Relaxed point defects in MnGaAl3 (Imma)

Each is one defect in a periodic cell, named by the atoms that it adds and removes. Nearby atoms may have rearranged, and its site needn't be the most stable one. Unless it was free, the lattice is the bulk crystal's, which may come from another functional.

One Mn vacancy (Al48Ga16Mn15, net moment 3.6 μB), relaxed in r2SCAN:
79
Lattice="0 -9.762 -6.5361 9.8767 0 6.5361 19.7534 -19.524 13.0722" pbc="T T T"
Ga 2.432 -9.71 -3.352
Mn 2.528 -7.322 -2.776
Al 6.136 -12.699 -1.644
Al 2.529 -6.019 -0.689
Al 7.409 -8.609 -0.615
Mn 4.975 -7.322 -0.521
Ga 4.941 -4.905 0.045
Ga 9.877 -9.74 0.052
Mn 9.877 -12.172 0.523
Al 7.522 -13.514 0.642
Al 7.357 -10.934 0.6
Al 11.091 -17.084 1.539
Al 6.161 -7.322 1.633
Al 8.638 -7.322 1.675
Al 9.877 -13.502 2.616
Al 4.835 -3.727 2.628
Al 5.042 -1.154 2.628
Al 9.877 -10.906 2.689
Mn 12.335 -12.183 2.756
Ga 7.445 -9.71 3.184
Ga 7.445 -4.933 3.184
Ga 12.33 -14.632 3.316
Mn 12.344 -17.084 3.783
Mn 7.349 -7.322 3.76
Al 14.822 -18.383 3.891
Al 14.822 -15.784 3.891
Al 9.877 -8.607 4.085
Al 9.877 -6.036 4.085
Al 16.012 -21.468 4.892
Al 11.144 -12.366 4.917
Al 13.618 -11.706 4.892
Al 8.609 -2.277 4.917
Al 17.224 -18.386 5.847
Al 17.224 -15.781 5.847
Al 12.406 -8.624 5.847
Mn 14.778 -17.084 6.015
Ga 9.877 -9.665 6.516
Ga 9.877 -4.978 6.516
Ga 19.753 -24.427 6.588
Ga 14.812 -14.667 6.581
Ga 14.818 -9.738 6.581
Mn 14.815 -12.203 7.042
Al 17.233 -23.233 7.136
Mn 19.753 -21.995 7.059
Al 12.397 -13.471 7.136
Al 17.399 -20.653 7.178
Al 12.232 -10.891 7.178
Al 12.232 -3.752 7.178
Al 16.081 -17.084 8.142
Al 18.539 -17.084 8.075
Al 13.549 -7.322 8.142
Al 20.992 -26.846 8.211
Al 19.753 -23.261 9.226
Al 19.753 -20.665 9.152
Al 14.919 -13.489 9.164
Al 14.711 -10.916 9.164
Mn 22.212 -21.984 9.292
Mn 17.295 -12.183 9.292
Ga 22.185 -24.457 9.721
Ga 22.207 -19.535 9.852
Ga 17.3 -14.632 9.852
Mn 17.286 -17.084 10.319
Al 24.684 -28.145 10.427
Al 24.684 -25.546 10.427
Al 19.753 -18.37 10.412
Al 19.753 -15.797 10.412
Al 23.494 -22.461 11.428
Al 21.021 -21.801 11.453
Al 18.486 -12.366 11.453
Al 27.162 -25.558 12.458
Al 22.221 -18.371 12.458
Al 22.221 -15.796 12.458
Mn 19.753 -17.084 12.578
Ga 24.689 -19.5 13.118
Mn 24.692 -21.965 13.578
Al 22.274 -20.696 13.672
Al 23.469 -17.084 14.705
Mn 27.171 -21.984 15.828
Ga 27.177 -19.535 16.388
